Relaxed structures: P21/c HfO2(10-1) on R-3m NaHF2(01-12)

1 cell of HfO2(10-1) on 2 of NaHF2(01-12), with [010] along [01-1-1]; the film is strained by +0.3% and −3.9% in the plane and +2.5% along its normal. The learned potential PET-MAD placed the film on the substrate, for up to three pairs of terminations. DFT then relaxed up to 6 Å on each side of the interface, with the rest of the substrate held and the rest of the film rigid, and the same atoms of each slab alone.

The interface (28 F, 14 H, 20 Hf, 14 Na and 40 O atoms), relaxed in r2SCAN+rVV10:
116
Lattice="0 4.9676 0 -6.7182 0 0 0 0 51.84" pbc="T T F"
F -5.04 1.583 6.794
F -1.681 1.583 6.794
H -5.04 0.558 7.151
H -1.681 0.558 7.151
Na -3.361 2.957 7.232
Na -0.001 2.957 7.232
F -5.039 4.415 7.566
F -1.68 4.415 7.566
F -3.36 2.78 9.477
F -0.001 2.78 9.477
H -3.36 1.742 9.917
H -0.001 1.742 9.917
Na -5.041 4.23 9.872
Na -1.682 4.23 9.872
F -3.361 0.694 10.347
F -0.002 0.694 10.347
F -5.039 3.954 12.156
F -1.68 3.954 12.156
Na -3.359 0.425 12.599
Na 0 0.425 12.599
H -5.039 2.909 12.599
H -1.68 2.909 12.599
F -5.039 1.863 13.043
F -1.68 1.863 13.043
F -3.359 0.122 14.834
F 0 0.122 14.834
Na -5.039 1.56 15.278
Na -1.68 1.56 15.278
H -3.359 4.044 15.278
H 0 4.044 15.278
F -3.359 2.998 15.721
F 0 2.998 15.721
F -5.039 1.258 17.512
F -1.68 1.258 17.512
H -5.039 0.212 17.956
H -1.68 0.212 17.956
Na -3.359 2.696 17.956
Na 0 2.696 17.956
F -5.039 4.134 18.399
F -1.68 4.134 18.399
F -6.697 2.445 20.213
F -3.372 2.432 20.254
Na -1.661 3.908 20.643
Na -5.053 3.97 20.627
H -3.346 1.41 20.766
H -0.009 1.406 20.765
F -3.326 0.382 21.247
F -0.031 0.414 21.247
F -1.556 3.361 22.791
F -5.114 3.557 22.799
H -5.063 2.572 23.107
H -1.655 2.489 23.286
Na -3.317 4.832 23.59
F -5.067 1.461 23.723
Na -0.017 4.849 23.812
F -1.653 1.331 23.992
O -3.233 3.106 25.066
O -0.158 3.402 25.68
Hf -4.958 2.317 25.775
O -6.584 0.972 25.994
Hf -1.74 2.101 26.069
O -3.561 0.962 26.375
O -4.817 3.607 27.248
Hf -0.008 4.525 27.488
O -1.978 3.461 27.663
O -1.56 0.968 27.988
Hf -3.486 4.904 28.156
O -5.362 0.79 28.524
O -6.586 3.233 29.121
Hf -1.726 2.436 29.603
O -3.714 3.456 29.759
O -3.271 1.009 30
Hf -5.258 2.047 30.137
O -0.427 1.317 30.712
O -1.581 3.796 31.084
Hf -3.488 4.511 31.627
O -5.481 3.49 31.781
O -4.991 0.969 32.032
Hf -0.265 4.917 32.188
O -2.174 0.662 32.732
O -3.328 3.143 33.104
Hf -5.234 2.435 33.651
O -0.505 3.453 33.81
O -0.023 1.008 34.054
Hf -2.014 2.026 34.211
O -3.92 1.317 34.761
O -5.074 3.796 35.133
Hf -0.263 4.511 35.676
O -2.256 3.49 35.83
O -1.767 0.969 36.081
Hf -3.759 4.917 36.237
O -5.667 0.662 36.781
O -0.103 3.143 37.153
Hf -2.009 2.435 37.701
O -3.998 3.453 37.859
O -3.517 1.008 38.103
Hf -5.508 2.026 38.261
O -0.696 1.317 38.81
O -1.849 3.796 39.182
Hf -3.732 4.526 39.76
O -5.73 3.491 39.883
O -5.278 0.964 40.125
Hf -0.555 4.917 40.293
O -2.407 0.727 40.818
O -3.621 3.227 41.329
Hf -5.514 2.425 41.713
O -0.737 3.436 41.896
O -0.271 0.967 42.246
Hf -2.27 2.06 42.444
O -4.21 1.147 42.72
O -5.383 3.511 43.395
Hf -0.543 4.603 43.8
O -2.394 3.485 43.977
Hf -4.04 4.831 44.15
O -2.091 0.924 44.164
O -5.797 0.306 45.038

The strained slab of P21/c HfO2(10-1) alone (20 Hf and 40 O atoms), relaxed in r2SCAN+rVV10:
60
Lattice="0 4.9676 0 -6.7182 0 0 0 0 33.6" pbc="T T F"
O -3.192 2.821 6.712
Hf -4.951 2.373 7.589
O -0.17 3.42 7.587
O -6.592 1.016 7.768
Hf -1.733 2.141 7.944
O -3.61 1.061 8.361
O -4.769 3.644 9.031
Hf -6.715 4.562 9.301
O -1.997 3.473 9.498
O -1.531 0.971 9.847
Hf -3.472 4.93 10.031
O -5.368 0.766 10.414
O -6.577 3.232 10.927
Hf -1.711 2.455 11.453
O -3.711 3.468 11.616
O -3.256 1.031 11.861
Hf -5.255 2.064 11.982
O -0.422 1.338 12.563
O -1.576 3.817 12.935
Hf -3.483 4.532 13.479
O -5.476 3.51 13.633
O -4.987 0.99 13.883
Hf -0.261 4.937 14.039
O -2.169 0.683 14.584
O -3.323 3.164 14.956
Hf -5.229 2.455 15.503
O -0.5 3.474 15.662
O -0.019 1.028 15.906
Hf -2.01 2.046 16.063
O -3.916 1.338 16.613
O -5.069 3.817 16.984
Hf -0.259 4.532 17.528
O -2.251 3.51 17.682
O -1.762 0.99 17.933
Hf -3.754 4.937 18.089
O -5.662 0.683 18.633
O -0.099 3.164 19.005
Hf -2.004 2.455 19.552
O -3.993 3.474 19.711
O -3.512 1.028 19.955
Hf -5.503 2.046 20.112
O -0.691 1.338 20.662
O -1.845 3.817 21.033
Hf -3.728 4.547 21.611
O -5.726 3.512 21.734
O -5.273 0.985 21.977
Hf -0.551 4.938 22.145
O -2.402 0.748 22.67
O -3.617 3.248 23.181
Hf -5.51 2.446 23.564
O -0.732 3.457 23.748
O -0.266 0.988 24.098
Hf -2.266 2.08 24.296
O -4.206 1.167 24.571
O -5.378 3.531 25.247
Hf -0.538 4.624 25.651
O -2.389 3.506 25.829
O -2.087 0.944 26.016
Hf -4.036 4.851 26.001
O -5.792 0.327 26.89
